Relaxed surfaces of ZrP2 (Pnma)

Miller indices refer to the conventional cell with roughly a = 6.5 Å, b = 3.5 Å, c = 8.8 Å. A slab's termination, or an adsorbate's site, needn't be the most stable one. Unless it was free, the lattice is the bulk crystal's, which may come from another functional.

A (001) slab (8 P and 4 Zr atoms), relaxed in RPBE with the first 7 atoms held:
12
Lattice="3.5423 0 0 0 6.5396 0 0 0 22.9255" pbc="T T F"
P 0.886 0.75 6.189
P 2.657 5.961 6.829
P 0.886 3.932 7.96
Zr 2.657 1.882 8.095
Zr 2.657 5.1 9.585
P 0.886 0.633 9.75
P 2.657 2.551 10.676
P 0.886 3.971 11.367
Zr 0.886 1.497 12.537
P 2.657 6.229 13.197
Zr 0.886 4.515 13.878
P 2.657 2.681 14.207

A (001) slab (8 P and 4 Zr atoms), relaxed in RPBE with the first 7 atoms held:
12
Lattice="3.5423 0 0 0 6.5396 0 0 0 22.9255" pbc="T T F"
P 2.657 2.692 6.216
Zr 0.886 4.525 6.538
P 2.657 6.239 7.221
Zr 0.886 1.509 7.883
P 0.886 3.988 9.049
P 2.657 2.551 9.75
P 0.886 0.633 10.676
Zr 2.657 5.071 10.969
Zr 2.657 1.869 12.345
P 0.886 3.889 12.53
P 2.657 5.995 13.662
P 0.886 0.771 14.299

A (001) slab with CO added as an adsorbate (1 C, 1 O, 16 P and 8 Zr atoms), relaxed in RPBE with the first 14 atoms held:
26
Lattice="-7.0847 0 0 -3.5423 -6.5396 0 0 0 22.9255" pbc="T T F"
P -9.741 -5.789 6.189
P -6.199 -5.789 6.189
P -4.428 -0.578 6.829
P -0.886 -0.578 6.829
P -6.199 -2.608 7.96
P -2.657 -2.608 7.96
Zr -7.97 -4.657 8.095
Zr -4.428 -4.657 8.095
Zr -4.428 -1.44 9.585
Zr -0.886 -1.44 9.585
P -9.741 -5.907 9.75
P -6.199 -5.907 9.75
P -7.97 -3.988 10.676
P -4.428 -3.988 10.676
P -6.199 -2.563 11.367
P -2.657 -2.575 11.38
Zr -6.2 -5.041 12.528
Zr -9.741 -5.032 12.555
P -4.428 -0.332 13.159
P -0.886 -0.332 13.153
Zr -6.201 -2.038 13.887
Zr -2.655 -2.021 13.991
P -7.96 -3.879 14.223
P -4.438 -3.876 14.221
C -2.648 -0.919 16.119
O -2.643 -0.325 17.1

A (001) slab with CO added as an adsorbate (1 C, 1 O, 16 P and 8 Zr atoms), relaxed in RPBE with the first 14 atoms held:
26
Lattice="-7.0847 0 0 -3.5423 -6.5396 0 0 0 22.9255" pbc="T T F"
P -9.741 -5.789 6.189
P -6.199 -5.789 6.189
P -4.428 -0.578 6.829
P -0.886 -0.578 6.829
P -6.199 -2.608 7.96
P -2.657 -2.608 7.96
Zr -7.97 -4.657 8.095
Zr -4.428 -4.657 8.095
Zr -4.428 -1.44 9.585
Zr -0.886 -1.44 9.585
P -9.741 -5.907 9.75
P -6.199 -5.907 9.75
P -7.97 -3.988 10.676
P -4.428 -3.988 10.676
P -6.214 -2.544 11.398
P -2.627 -2.541 11.405
P -4.441 -0.638 12.366
Zr -9.712 -5.058 12.495
Zr -6.254 -5.055 12.485
P -4.443 -6.495 13.914
Zr -6.155 -2.007 13.994
Zr -2.734 -1.964 13.978
P -8.008 -3.846 14.097
P -4.467 -4.127 14.323
C -4.611 -1.508 15.516
O -3.601 -1.274 16.135

A (001) slab (16 P and 8 Zr atoms), relaxed in RPBE with the first 14 atoms held:
24
Lattice="-7.0847 0 0 -3.5423 -6.5396 0 0 0 22.9255" pbc="T T F"
P -9.741 -5.789 6.189
P -6.199 -5.789 6.189
P -4.428 -0.578 6.829
P -0.886 -0.578 6.829
P -6.199 -2.608 7.96
P -2.657 -2.608 7.96
Zr -7.97 -4.657 8.095
Zr -4.428 -4.657 8.095
Zr -4.428 -1.44 9.585
Zr -0.886 -1.44 9.585
P -9.741 -5.907 9.75
P -6.199 -5.907 9.75
P -7.97 -3.988 10.676
P -4.428 -3.988 10.676
P -6.226 -2.561 11.352
P -2.63 -2.561 11.352
Zr -9.734 -5.044 12.531
Zr -6.208 -5.045 12.531
P -4.429 -0.543 12.482
P -0.886 -0.075 13.731
Zr -6.208 -1.961 13.847
Zr -2.65 -1.961 13.847
P -7.971 -3.825 14.085
P -4.429 -3.759 14.292
